Relaxed point defects in SrLaInS4 (Pnma)

Each is one defect in a periodic cell, named by the atoms that it adds and removes. Nearby atoms may have rearranged, and its site needn't be the most stable one. Unless it was free, the lattice is the bulk crystal's, which may come from another functional.

One S vacancy (In12La12S47Sr12, charge +2), relaxed in r2SCAN+rVV10:
83
Lattice="11.4673 0 0 0 12.1923 0 0 0 14.4928" pbc="T T T"
S 1.572 3.04 0.13
S 1.559 7.111 0.144
S 1.575 11.183 0.13
La 7.155 1.017 1.231
S 5.008 7.113 1.34
S 5.049 2.949 1.354
S 5.049 11.278 1.352
La 7.023 5.073 1.469
La 7.021 9.155 1.47
In 10.818 3.058 1.603
In 10.847 7.112 1.622
In 10.82 11.169 1.603
Sr 2.871 1.017 2.086
Sr 3.001 5.068 2.211
Sr 3.002 9.158 2.213
S 8.473 2.998 2.806
S 8.541 7.115 2.778
S 8.474 11.228 2.805
S 0.072 1.016 3.049
S 0.11 5.059 3.046
S 0.112 9.166 3.044
S 5.859 5.078 4.235
S 5.855 9.146 4.235
S 2.923 3.02 4.444
S 2.818 7.111 4.449
S 2.921 11.211 4.445
Sr 8.862 1.016 4.986
Sr 8.762 5.072 5.001
Sr 8.761 9.153 5.003
In 5.123 7.111 5.614
La 1.348 1.019 5.771
La 1.303 5.079 5.773
La 1.303 9.143 5.771
S 10.771 3.039 5.939
In 5 3.316 5.891
S 10.747 7.112 5.926
In 5.002 10.913 5.888
S 10.774 11.187 5.939
S 7.296 2.994 6.992
S 7.295 11.251 6.984
S 4.234 1.022 7.181
S 7.275 7.119 7.157
S 4.091 5.145 7.432
S 4.091 9.087 7.429
S 0.789 1.016 8.542
S 0.728 5.088 8.553
S 0.729 9.138 8.552
La 10.214 3.046 8.713
La 10.176 7.113 8.693
La 10.214 11.179 8.713
In 6.37 1.015 8.783
In 6.347 5.127 8.898
In 6.344 9.089 8.904
Sr 2.68 3.073 9.554
Sr 2.659 7.113 9.573
Sr 2.68 11.153 9.557
S 8.658 1.016 9.968
S 8.656 5.073 9.995
S 8.655 9.153 9.995
S 5.59 3.046 10.205
S 5.591 11.176 10.203
S 5.582 7.108 10.331
S 11.363 3.048 11.462
S 11.329 7.114 11.476
S 11.365 11.178 11.462
S 2.941 1.017 11.736
S 2.91 5.082 11.772
S 2.911 9.142 11.772
Sr 8.479 3.062 12.213
Sr 8.481 11.164 12.214
Sr 8.447 7.113 12.255
In 0.63 1.017 12.89
In 0.592 5.089 12.922
In 0.594 9.137 12.923
S 6.48 1.016 13.04
La 4.458 3.05 13.039
La 4.458 11.174 13.038
La 4.442 7.112 13.07
S 6.466 5.066 13.188
S 6.466 9.159 13.189
S 9.86 1.019 14.355
S 9.857 5.053 14.398
S 9.859 9.179 14.398

One S vacancy (In12La12S47Sr12, charge -2), relaxed in r2SCAN+rVV10:
83
Lattice="11.4673 0 0 0 12.1923 0 0 0 14.4928" pbc="T T T"
S 1.573 3.029 0.123
S 1.538 7.116 0.125
S 1.575 11.191 0.125
S 4.947 7.116 1.255
La 7.083 1.019 1.363
S 4.998 2.963 1.366
S 5.001 11.262 1.364
La 6.986 5.091 1.538
La 6.992 9.135 1.537
In 10.783 3.06 1.618
In 10.851 7.111 1.635
In 10.783 11.166 1.628
Sr 2.816 1.016 2.131
Sr 3.018 5.069 2.269
Sr 3.013 9.156 2.269
S 8.573 7.112 2.782
S 8.453 3.014 2.858
S 8.449 11.218 2.858
S 0.011 1.019 3.035
S 0.117 5.063 3.023
S 0.113 9.16 3.03
S 5.852 5.221 4.16
S 5.865 9.015 4.164
S 2.748 3.019 4.383
S 2.768 11.213 4.391
S 2.773 7.112 4.451
Sr 8.705 1.018 5.13
Sr 8.696 5.081 5.089
Sr 8.704 9.144 5.083
In 5.404 11.564 5.091
In 5.365 2.704 5.164
In 5.085 7.115 5.707
La 1.373 1.019 5.808
La 1.335 5.049 5.792
La 1.343 9.177 5.789
S 10.767 3.033 5.929
S 10.774 7.113 5.928
S 10.771 11.189 5.926
S 7.393 7.113 7.137
S 7.549 3.078 7.263
S 7.535 11.157 7.253
S 4.149 5.169 7.408
S 4.142 9.03 7.417
S 4.079 1.005 7.491
S 0.73 1.013 8.593
S 0.744 5.087 8.579
S 0.744 9.137 8.576
La 10.177 3.048 8.718
La 10.183 7.112 8.705
La 10.173 11.176 8.713
In 6.35 1.012 8.796
In 6.364 5.054 8.811
In 6.357 9.171 8.81
Sr 2.802 3.044 9.401
Sr 2.811 7.107 9.42
Sr 2.802 11.175 9.406
S 8.657 1.016 10.066
S 8.665 5.104 10.058
S 8.661 9.122 10.052
S 5.636 3.053 10.312
S 5.677 7.112 10.314
S 5.636 11.169 10.314
S 11.309 3.048 11.512
S 11.278 7.114 11.512
S 11.308 11.177 11.512
S 2.915 1.018 11.711
S 2.888 5.073 11.729
S 2.888 9.149 11.726
Sr 8.415 3.06 12.229
Sr 8.396 7.115 12.245
Sr 8.417 11.165 12.227
In 0.608 1.017 12.893
In 0.575 5.088 12.908
In 0.579 9.139 12.91
La 4.411 3.052 13.039
La 4.433 7.114 12.986
La 4.406 11.173 13.039
S 6.436 1.014 13.147
S 6.435 5.066 13.231
S 6.436 9.164 13.231
S 9.802 1.025 14.386
S 9.832 5.029 14.404
S 9.834 9.202 14.409

One S vacancy (In12La12S47Sr12, charge +1, atomic moments summing to 0.6 μB), loosely relaxed in r2SCAN+rVV10:
83
Lattice="11.4673 0 0 0 12.1923 0 0 0 14.4928" pbc="T T T"
S 1.569 3.043 0.125
S 1.559 7.117 0.137
S 1.574 11.189 0.124
La 7.133 1.032 1.259
S 4.992 7.13 1.322
S 5.032 11.281 1.345
S 5.037 2.967 1.351
La 7.019 5.089 1.48
La 7.001 9.166 1.489
In 10.816 3.062 1.608
In 10.85 7.121 1.617
In 10.807 11.174 1.6
Sr 2.865 1.03 2.105
Sr 2.996 5.074 2.22
Sr 2.993 9.166 2.215
S 8.473 3.012 2.806
S 8.55 7.134 2.769
S 8.463 11.239 2.813
S 0.056 1.01 3.039
S 0.102 5.075 3.032
S 0.11 9.174 3.036
S 5.898 5.17 4.196
S 5.849 9.178 4.262
S 2.821 3.026 4.412
S 2.814 7.125 4.444
S 2.91 11.211 4.444
Sr 8.816 1.046 5.017
Sr 8.767 5.081 5.007
Sr 8.751 9.16 5.015
In 5.122 7.114 5.635
In 5.135 3.15 5.669
La 1.352 1.029 5.782
La 1.324 5.071 5.765
La 1.297 9.152 5.766
S 10.781 3.046 5.919
S 10.753 7.117 5.922
In 4.987 10.938 5.931
S 10.762 11.198 5.927
S 7.319 11.27 7.006
S 7.456 3.055 7.156
S 7.317 7.157 7.164
S 4.145 0.859 7.33
S 4.174 5.057 7.332
S 4.103 9.043 7.43
S 0.736 5.088 8.547
S 0.732 9.142 8.549
S 0.748 1.024 8.555
La 10.174 3.056 8.691
La 10.179 7.111 8.693
La 10.198 11.185 8.705
In 6.374 1.012 8.799
In 6.375 5.071 8.856
In 6.355 9.057 8.927
Sr 2.688 3.059 9.522
Sr 2.685 7.098 9.535
Sr 2.701 11.172 9.521
S 8.661 1.006 10.006
S 8.662 5.097 10.031
S 8.669 9.148 10.015
S 5.583 3.034 10.229
S 5.613 11.145 10.229
S 5.589 7.064 10.319
S 11.354 3.049 11.465
S 11.327 7.122 11.48
S 11.357 11.182 11.462
S 2.934 1.015 11.728
S 2.903 5.076 11.758
S 2.912 9.141 11.752
Sr 8.468 3.064 12.215
Sr 8.475 11.164 12.224
Sr 8.445 7.114 12.262
In 0.62 1.02 12.883
In 0.584 5.088 12.911
In 0.596 9.15 12.914
La 4.445 3.048 13.037
La 4.453 11.173 13.029
S 6.471 1.016 13.059
La 4.436 7.11 13.052
S 6.453 5.068 13.195
S 6.463 9.153 13.199
S 9.842 1.031 14.356
S 9.849 5.058 14.392
S 9.856 9.196 14.393

One S vacancy (In12La12S47Sr12, charge -1, atomic moments summing to 0.7 μB), relaxed in r2SCAN+rVV10:
83
Lattice="11.4673 0 0 0 12.1923 0 0 0 14.4928" pbc="T T T"
S 1.568 3.035 0.125
S 1.549 7.111 0.134
S 1.572 11.186 0.124
La 7.091 1.014 1.346
S 4.964 7.111 1.299
S 5.005 2.961 1.362
S 5.005 11.263 1.358
La 6.991 5.083 1.532
La 6.991 9.14 1.535
In 10.79 3.06 1.617
In 10.85 7.112 1.637
In 10.798 11.162 1.62
Sr 2.826 1.014 2.125
Sr 3.005 5.062 2.255
Sr 3.008 9.164 2.261
S 8.558 7.113 2.799
S 8.465 11.213 2.846
S 8.457 3.01 2.852
S 0.024 1.016 3.046
S 0.113 5.061 3.041
S 0.12 9.16 3.044
S 5.859 5.13 4.224
S 5.857 9.123 4.226
S 2.819 3.004 4.414
S 2.801 7.109 4.443
S 2.843 11.227 4.42
Sr 8.784 1.014 5.076
Sr 8.735 5.083 5.069
Sr 8.731 9.142 5.072
In 5.411 11.645 5.115
In 5.323 2.725 5.308
In 5.087 7.122 5.716
La 1.375 1.012 5.818
La 1.358 5.06 5.803
La 1.372 9.166 5.806
S 10.788 3.04 5.928
S 10.792 7.115 5.932
S 10.791 11.178 5.924
S 7.373 7.114 7.129
S 7.458 3.041 7.176
S 7.442 11.193 7.164
S 4.093 1.021 7.447
S 4.133 5.155 7.406
S 4.109 9.008 7.433
S 0.723 1.013 8.592
S 0.736 5.077 8.579
S 0.733 9.145 8.581
La 10.171 3.046 8.702
La 10.189 7.113 8.701
La 10.163 11.177 8.696
In 6.349 1.004 8.804
In 6.337 5.072 8.817
In 6.331 9.155 8.806
Sr 2.781 3.046 9.425
Sr 2.784 7.102 9.447
Sr 2.781 11.172 9.422
S 8.653 1.016 10.04
S 8.649 5.091 10.02
S 8.645 9.133 10.016
S 5.631 3.049 10.291
S 5.66 7.113 10.323
S 5.624 11.166 10.294
S 11.307 3.05 11.497
S 11.274 7.113 11.509
S 11.305 11.176 11.497
S 2.91 1.014 11.713
S 2.89 5.073 11.739
S 2.889 9.146 11.734
Sr 8.416 3.061 12.217
Sr 8.382 7.114 12.225
Sr 8.417 11.161 12.215
In 0.597 1.016 12.883
In 0.573 5.086 12.909
In 0.575 9.14 12.908
La 4.415 3.047 13.036
La 4.426 7.112 13.017
La 4.411 11.172 13.037
S 6.441 1.012 13.131
S 6.437 5.065 13.233
S 6.436 9.16 13.233
S 9.81 1.024 14.387
S 9.836 5.041 14.415
S 9.841 9.19 14.416

One Sr vacancy (In12La12S48Sr11, charge -2), loosely relaxed in r2SCAN+rVV10:
83
Lattice="11.4673 0 0 0 12.1923 0 0 0 14.4928" pbc="T T T"
S 1.508 3.179 0.025
S 1.51 11.045 0.031
S 1.576 7.112 0.124
S 4.974 3.126 1.329
S 4.96 7.12 1.329
S 4.974 11.109 1.332
La 7.007 5.09 1.425
La 7.009 9.145 1.427
La 6.782 1.025 1.578
In 10.875 3.022 1.588
In 10.837 7.114 1.568
In 10.872 11.201 1.584
Sr 2.968 5.008 2.241
Sr 2.962 9.226 2.244
S 8.531 3.05 2.707
S 8.527 11.188 2.704
S 8.543 7.115 2.773
S 0.093 1.016 3.011
S 0.092 5.082 3.026
S 0.091 9.144 3.029
S 5.897 5.102 4.246
S 5.9 9.138 4.246
S 5.98 1.028 4.365
S 2.876 3.112 4.538
S 2.831 7.113 4.463
S 2.876 11.125 4.542
Sr 8.884 1.018 4.888
Sr 8.771 5.073 4.974
Sr 8.772 9.159 4.969
La 1.376 1.024 5.611
In 5.148 3.074 5.673
In 5.139 7.121 5.665
In 5.152 11.173 5.668
La 1.314 5.087 5.786
La 1.321 9.142 5.787
S 10.762 3.065 5.914
S 10.733 7.118 5.942
S 10.765 11.164 5.92
S 7.36 7.12 7.149
S 7.355 3.099 7.162
S 7.352 11.143 7.163
S 4.182 1.017 7.424
S 4.164 5.116 7.412
S 4.163 9.108 7.411
S 0.755 1.02 8.455
S 0.733 5.096 8.558
S 0.731 9.139 8.559
La 10.18 3.049 8.682
La 10.162 7.115 8.718
La 10.18 11.188 8.688
In 6.352 1.017 8.867
In 6.372 5.08 8.862
In 6.372 9.153 8.86
Sr 2.732 3.047 9.466
Sr 2.754 7.118 9.477
Sr 2.733 11.187 9.471
S 8.655 1.023 10.025
S 8.675 5.074 10.045
S 8.674 9.158 10.043
S 5.612 3.049 10.308
S 5.639 7.116 10.295
S 5.611 11.179 10.309
S 11.318 3.055 11.408
S 11.319 11.181 11.408
S 11.344 7.121 11.483
S 2.893 1.021 11.717
S 2.928 5.081 11.692
S 2.929 9.146 11.692
Sr 8.445 3.048 12.282
Sr 8.442 7.117 12.267
Sr 8.446 11.186 12.277
In 0.583 1.023 12.866
In 0.604 5.065 12.905
In 0.604 9.173 12.903
La 4.406 7.114 13.044
La 4.404 3.044 13.089
La 4.398 11.186 13.09
S 6.44 1.018 13.233
S 6.428 5.09 13.151
S 6.427 9.143 13.152
S 9.903 1.02 14.317
S 9.801 5.121 14.348
S 9.803 9.121 14.347

One La vacancy (In12La11S48Sr12, charge -3), relaxed in r2SCAN+rVV10:
83
Lattice="11.4673 0 0 0 12.1923 0 0 0 14.4928" pbc="T T T"
S 1.594 3.065 0.077
S 1.605 7.109 0.089
S 1.597 11.153 0.077
S 4.993 3.033 1.323
S 4.975 7.112 1.3
S 4.993 11.195 1.324
La 7.023 1.018 1.469
La 7.015 5.088 1.469
La 7.012 9.138 1.471
In 10.863 3.03 1.564
In 10.86 7.11 1.572
In 10.864 11.189 1.564
Sr 3.055 5.054 2.347
Sr 3.056 9.172 2.345
Sr 3.009 1.017 2.52
S 8.543 3.074 2.727
S 8.543 11.152 2.726
S 8.558 7.113 2.757
S 0.084 1.013 2.946
S 0.152 5.075 2.969
S 0.152 9.145 2.97
S 5.857 5.108 4.21
S 5.857 9.116 4.209
S 6.004 1.019 4.258
S 2.856 3.046 4.55
S 2.77 7.114 4.521
S 2.856 11.18 4.55
Sr 9.039 1.016 4.885
Sr 8.704 5.098 5.05
Sr 8.706 9.126 5.05
In 5.11 3.024 5.653
In 5.079 7.113 5.669
In 5.112 11.206 5.65
La 1.259 4.958 5.789
La 1.258 9.268 5.791
S 10.644 3.157 5.938
S 10.752 7.111 5.909
S 10.642 11.069 5.938
S 7.274 3.146 7.141
S 7.331 7.114 7.118
S 7.273 11.08 7.138
S 4.267 1.013 7.446
S 4.135 5.13 7.416
S 4.135 9.084 7.414
S 0.712 1.018 8.556
S 0.745 5.092 8.587
S 0.747 9.132 8.59
La 10.233 3.013 8.661
La 10.184 7.113 8.675
La 10.236 11.212 8.662
In 6.36 5.058 8.83
In 6.36 9.167 8.829
In 6.33 1.015 8.865
Sr 2.74 3.001 9.376
Sr 2.767 7.112 9.429
Sr 2.741 11.226 9.374
S 8.615 1.016 9.986
S 8.674 5.079 10.012
S 8.672 9.147 10.012
S 5.612 3.068 10.336
S 5.651 7.112 10.288
S 5.612 11.155 10.336
S 11.312 3.068 11.479
S 11.325 7.115 11.471
S 11.311 11.158 11.481
S 2.908 1.014 11.692
S 2.918 5.073 11.676
S 2.915 9.152 11.675
Sr 8.416 3.046 12.212
Sr 8.437 7.113 12.227
Sr 8.417 11.18 12.214
In 0.593 1.016 12.859
In 0.617 5.081 12.89
In 0.617 9.146 12.894
La 4.39 3.043 13.04
La 4.409 7.114 13.009
La 4.391 11.18 13.041
S 6.423 1.017 13.188
S 6.439 5.083 13.193
S 6.441 9.142 13.194
S 9.809 1.02 14.269
S 9.85 5.094 14.352
S 9.848 9.137 14.354

One La vacancy (In12La11S48Sr12, charge -2, atomic moments summing to 0.6 μB), loosely relaxed in r2SCAN+rVV10:
83
Lattice="11.4673 0 0 0 12.1923 0 0 0 14.4928" pbc="T T T"
S 1.588 3.066 0.05
S 1.589 11.151 0.049
S 1.604 7.11 0.084
S 4.988 3.032 1.326
S 4.974 7.112 1.309
S 4.987 11.195 1.326
La 7.014 1.017 1.472
La 7.005 5.088 1.472
La 7.003 9.14 1.474
In 10.861 3.024 1.554
In 10.883 7.108 1.578
In 10.862 11.191 1.554
Sr 3.051 5.054 2.346
Sr 3.049 9.17 2.341
Sr 3.011 1.018 2.525
S 8.544 3.073 2.723
S 8.572 7.115 2.737
S 8.543 11.154 2.724
S 0.089 1.011 2.933
S 0.148 5.063 2.979
S 0.147 9.153 2.983
S 5.88 5.103 4.221
S 5.882 9.12 4.222
S 6.003 1.019 4.27
S 2.78 7.114 4.522
S 2.85 3.047 4.555
S 2.852 11.175 4.551
Sr 9.019 1.016 4.873
Sr 8.742 5.085 5.028
Sr 8.743 9.144 5.033
In 5.108 3.03 5.641
In 5.11 11.201 5.637
In 5.092 7.112 5.663
La 1.278 4.966 5.796
La 1.28 9.259 5.8
S 10.762 7.112 5.917
S 10.691 3.092 5.977
S 10.699 11.138 5.976
S 7.279 3.149 7.148
S 7.334 7.116 7.123
S 7.284 11.08 7.144
S 4.242 1.012 7.447
S 4.128 5.133 7.408
S 4.13 9.086 7.408
S 0.671 1.012 8.621
S 0.724 5.072 8.59
S 0.725 9.154 8.594
La 10.116 3.089 8.655
La 10.184 7.113 8.682
La 10.111 11.133 8.654
In 6.348 5.074 8.832
In 6.348 9.151 8.831
In 6.313 1.015 8.879
Sr 2.778 3.045 9.377
Sr 2.751 7.112 9.432
Sr 2.782 11.177 9.375
S 8.619 1.017 9.985
S 8.651 5.109 10.04
S 8.65 9.115 10.041
S 5.622 3.071 10.338
S 5.635 7.111 10.292
S 5.626 11.151 10.339
S 11.327 3.021 11.417
S 11.329 11.211 11.413
S 11.329 7.117 11.465
S 2.901 1.013 11.659
S 2.918 5.075 11.674
S 2.915 9.149 11.671
Sr 8.418 3.043 12.226
Sr 8.419 11.183 12.225
Sr 8.442 7.113 12.264
In 0.607 1.019 12.88
In 0.624 5.073 12.872
In 0.624 9.156 12.874
La 4.39 3.04 13.043
La 4.412 7.115 13.019
La 4.392 11.179 13.043
S 6.421 1.015 13.189
S 6.436 5.08 13.197
S 6.439 9.145 13.198
S 9.814 1.021 14.259
S 9.875 5.073 14.333
S 9.872 9.164 14.334

One In vacancy (In11La12S48Sr12, charge -3), relaxed in r2SCAN+rVV10:
83
Lattice="11.4673 0 0 0 12.1923 0 0 0 14.4928" pbc="T T T"
S 9.727 1.015 0.011
S 1.569 7.106 0.113
S 1.64 3.262 0.208
S 1.641 10.954 0.206
S 5.015 3.037 1.31
S 5.015 7.111 1.31
S 5.015 11.187 1.311
La 7.075 1.014 1.437
La 7.039 5.065 1.446
La 7.037 9.161 1.445
In 10.863 2.996 1.508
In 10.863 11.22 1.505
In 10.861 7.109 1.599
Sr 2.937 1.015 2.111
Sr 2.977 5.083 2.196
Sr 2.98 9.137 2.197
S 8.557 3.067 2.804
S 8.53 7.113 2.78
S 8.559 11.155 2.806
S 0.131 1.011 3.041
S 0.072 5.067 3.048
S 0.074 9.151 3.048
S 5.877 1.017 4.221
S 5.86 5.083 4.216
S 5.861 9.141 4.216
S 2.825 3.038 4.438
S 2.823 11.184 4.441
S 2.808 7.112 4.452
Sr 8.752 1.014 5.015
Sr 8.748 5.075 5.005
Sr 8.752 9.145 5.006
In 5.12 3.038 5.647
In 5.121 11.187 5.646
La 1.284 5.068 5.747
In 5.114 7.111 5.653
La 1.282 9.149 5.75
La 1.311 1.018 5.774
S 10.726 7.108 5.944
S 10.738 3.042 5.97
S 10.741 11.182 5.971
S 7.32 3.056 7.107
S 7.339 7.115 7.103
S 7.321 11.173 7.106
S 4.119 1.012 7.347
S 4.142 5.093 7.338
S 4.142 9.126 7.337
S 0.731 1.015 8.534
S 0.759 5.117 8.511
S 0.761 9.106 8.514
La 10.188 7.114 8.733
La 10.21 3.066 8.802
In 6.342 5.07 8.826
In 6.343 9.151 8.824
La 10.211 11.154 8.805
In 6.311 1.011 8.86
Sr 2.741 7.112 9.469
Sr 2.627 3.018 9.611
Sr 2.631 11.208 9.609
S 8.622 1.014 10.016
S 8.623 5.092 10.016
S 8.62 9.13 10.018
S 5.56 3.062 10.222
S 5.607 7.11 10.246
S 5.562 11.155 10.224
S 11.368 3.132 11.387
S 11.368 11.092 11.388
S 11.355 7.113 11.487
S 2.98 1.014 11.749
S 2.965 5.117 11.707
S 2.961 9.105 11.706
Sr 8.604 3.011 12.334
Sr 8.481 7.11 12.273
Sr 8.604 11.211 12.334
In 0.627 5.019 12.877
In 0.623 9.203 12.876
La 4.402 3.001 13.008
La 4.48 7.114 13.024
La 4.402 11.219 13.01
S 6.488 1.015 13.15
S 6.482 5.055 13.156
S 6.485 9.168 13.154
S 9.821 5.109 14.386
S 9.82 9.116 14.385

One In vacancy (In11La12S48Sr12, charge -2, atomic moments summing to 0.6 μB), loosely relaxed in r2SCAN+rVV10:
83
Lattice="11.4673 0 0 0 12.1923 0 0 0 14.4928" pbc="T T T"
S 1.575 7.097 0.114
S 1.656 3.257 0.195
S 1.654 10.96 0.192
S 5.015 3.036 1.318
S 5.015 7.113 1.31
S 5.013 11.185 1.32
La 7.07 1.015 1.433
In 10.864 3.003 1.5
La 7.035 5.065 1.452
La 7.035 9.161 1.453
In 10.86 11.214 1.506
In 10.861 7.105 1.606
Sr 2.948 1.016 2.138
Sr 2.987 5.081 2.211
Sr 2.987 9.137 2.211
S 8.562 3.066 2.791
S 8.533 7.113 2.774
S 8.558 11.158 2.796
S 0.127 1.015 3.02
S 0.08 5.063 3.039
S 0.082 9.152 3.037
S 5.88 1.017 4.229
S 5.865 5.086 4.226
S 5.862 9.141 4.226
S 2.817 11.183 4.448
S 2.826 3.04 4.451
S 2.815 7.11 4.463
Sr 8.755 1.02 4.995
Sr 8.75 5.076 5.002
Sr 8.75 9.144 4.997
In 5.118 11.186 5.646
In 5.123 3.041 5.651
La 1.28 5.074 5.746
In 5.118 7.112 5.664
La 1.282 9.142 5.746
La 1.307 1.02 5.768
S 10.723 7.113 5.937
S 10.739 11.184 5.938
S 10.735 3.041 5.966
S 7.319 3.056 7.133
S 7.348 7.126 7.127
S 7.328 11.174 7.126
S 4.142 5.095 7.35
S 4.127 1.007 7.353
S 4.142 9.132 7.351
S 0.725 1.003 8.538
S 0.741 5.125 8.508
S 0.73 9.122 8.513
La 10.167 7.116 8.723
La 10.176 11.176 8.728
La 10.203 3.066 8.787
In 6.336 5.064 8.838
In 6.349 9.16 8.834
In 6.323 1.015 8.863
Sr 2.739 7.115 9.46
Sr 2.661 11.172 9.54
Sr 2.627 3.043 9.568
S 8.638 1.013 10.026
S 8.623 5.082 10.033
S 8.649 9.165 10.05
S 5.542 3.043 10.249
S 5.62 7.116 10.253
S 5.567 11.171 10.25
S 11.398 3.13 11.388
S 11.41 11.065 11.382
S 11.359 7.123 11.484
S 2.882 0.992 11.704
S 2.968 5.116 11.694
S 2.968 9.106 11.695
Sr 8.604 3.009 12.338
Sr 8.481 7.108 12.279
Sr 8.578 11.222 12.339
In 0.637 5.034 12.885
In 0.665 9.159 12.929
La 4.376 3.023 13.037
La 4.484 7.106 13.021
La 4.395 11.188 13.037
S 6.436 1.018 13.141
S 6.472 5.04 13.165
S 6.48 9.17 13.164
S 9.833 5.106 14.374
S 9.84 9.125 14.368
S 9.719 1.008 14.472

One interstitial S atom (In12La12S49Sr12, charge -2), relaxed in r2SCAN+rVV10:
85
Lattice="11.4673 0 0 0 12.1923 0 0 0 14.4928" pbc="T T T"
S 1.729 3.099 0.162
S 1.747 6.963 0.172
S 1.434 11.167 0.175
S 8.759 11.17 0.21
S 5.084 3.037 1.36
S 5.089 7.131 1.365
S 4.993 11.178 1.355
La 7.203 0.952 1.462
La 7.099 5.079 1.475
La 7.192 9.217 1.47
In 10.866 3.132 1.63
In 10.881 7.015 1.623
In 10.678 11.168 1.857
Sr 3.034 9.135 2.25
Sr 3.035 1.026 2.252
Sr 3.099 5.08 2.255
S 8.554 3.073 2.903
S 8.559 7.093 2.892
S 0.12 1.028 3.044
S 0.128 9.121 3.046
S 0.182 5.071 3.054
S 8.413 11.18 3.283
S 5.808 5.084 4.234
S 5.798 1.047 4.253
S 5.797 9.124 4.254
S 2.764 3.043 4.482
S 2.76 7.122 4.484
S 2.781 11.177 4.497
Sr 8.679 5.083 5.081
Sr 8.639 1.075 5.178
Sr 8.643 9.087 5.172
In 5.107 11.182 5.629
In 5.068 3.063 5.656
In 5.065 7.104 5.656
La 1.254 1.015 5.794
La 1.302 5.079 5.816
La 1.256 9.151 5.799
S 10.723 3.071 5.982
S 10.726 7.092 5.982
S 10.713 11.178 5.994
S 7.259 3.089 7.146
S 7.256 7.085 7.146
S 7.249 11.181 7.186
S 4.066 1.022 7.401
S 4.07 5.079 7.374
S 4.066 9.135 7.4
S 0.693 1.004 8.583
S 0.734 5.084 8.571
S 0.694 9.164 8.587
La 10.142 11.179 8.745
In 6.252 1.031 8.847
La 10.184 3.071 8.752
La 10.184 7.096 8.751
In 6.252 9.129 8.848
In 6.273 5.082 8.857
Sr 2.662 3.039 9.561
Sr 2.661 7.127 9.566
Sr 2.657 11.18 9.553
S 8.588 1.068 9.95
S 8.604 5.085 9.999
S 8.589 9.098 9.952
S 5.545 3.052 10.278
S 5.544 7.108 10.28
S 5.519 11.175 10.281
S 11.375 3.092 11.435
S 11.384 7.092 11.424
S 11.164 11.208 11.547
S 2.921 5.078 11.716
S 2.842 0.995 11.785
S 2.832 9.165 11.795
Sr 8.147 11.181 11.994
Sr 8.428 3.094 12.253
Sr 8.441 7.077 12.259
In 0.511 9.179 12.946
In 0.532 1.043 12.993
In 0.623 5.095 12.955
S 6.385 1.059 13.147
La 4.394 3.057 13.114
La 4.394 7.103 13.117
La 4.396 11.177 13.109
S 6.432 5.086 13.194
S 6.388 9.104 13.152
S 9.93 1.681 14.358
S 9.835 5.087 14.385
S 9.98 8.489 14.352

One interstitial S atom (In12La12S49Sr12, charge -1, atomic moments summing to 0.7 μB), loosely relaxed in r2SCAN+rVV10:
85
Lattice="11.4673 0 0 0 12.1923 0 0 0 14.4928" pbc="T T T"
S 9.113 11.182 0.126
S 1.658 3.068 0.167
S 1.671 7.021 0.176
S 1.431 11.168 0.172
S 5.014 11.179 1.342
S 5.082 3.019 1.355
S 5.085 7.15 1.359
La 7.191 0.937 1.457
La 7.072 5.084 1.48
La 7.191 9.231 1.454
In 10.831 3.135 1.644
In 10.84 7.017 1.637
In 10.824 11.172 1.975
Sr 3.058 1.03 2.271
Sr 3.08 5.081 2.254
Sr 3.058 9.134 2.268
S 8.527 3.061 2.895
S 8.533 7.107 2.891
S 0.147 1.076 3.062
S 0.168 5.075 3.071
S 0.151 9.076 3.062
S 8.461 11.179 3.223
S 5.799 1.038 4.232
S 5.809 5.085 4.225
S 5.8 9.13 4.231
S 2.774 3.051 4.486
S 2.774 7.113 4.485
S 2.773 11.176 4.49
Sr 8.684 5.081 5.082
Sr 8.636 1.066 5.176
Sr 8.639 9.096 5.173
In 5.103 11.18 5.623
In 5.077 3.061 5.651
In 5.076 7.108 5.651
La 1.274 1.02 5.819
La 1.298 5.081 5.828
La 1.276 9.142 5.824
S 10.725 3.063 5.99
S 10.725 7.098 5.987
S 10.726 11.178 5.982
S 7.252 3.076 7.145
S 7.253 7.092 7.145
S 7.25 11.18 7.169
S 4.07 1.016 7.389
S 4.075 5.077 7.381
S 4.068 9.137 7.391
S 0.697 1.01 8.599
S 0.733 5.083 8.593
S 0.7 9.159 8.604
La 10.188 7.097 8.75
La 10.154 11.176 8.736
In 6.255 1.03 8.837
La 10.187 3.07 8.754
In 6.256 9.128 8.835
In 6.266 5.082 8.853
Sr 2.677 3.041 9.559
Sr 2.674 7.125 9.563
Sr 2.666 11.181 9.55
S 8.59 1.06 9.936
S 8.59 9.103 9.941
S 8.598 5.085 9.98
S 5.556 3.049 10.294
S 5.556 7.113 10.296
S 5.526 11.174 10.278
S 11.336 3.081 11.472
S 11.337 7.103 11.467
S 11.174 11.199 11.544
S 2.91 5.08 11.736
S 2.846 1.002 11.784
S 2.837 9.161 11.793
Sr 8.153 11.182 11.97
Sr 8.367 3.088 12.201
Sr 8.369 7.078 12.205
In 0.503 9.174 12.95
In 0.526 1.033 12.979
In 0.617 5.094 12.952
La 4.384 3.05 13.113
La 4.384 7.112 13.116
La 4.384 11.179 13.097
S 6.392 1.038 13.165
S 6.416 5.082 13.204
S 6.393 9.129 13.163
S 9.835 8.538 14.35
S 9.815 1.626 14.353
S 9.868 5.078 14.417
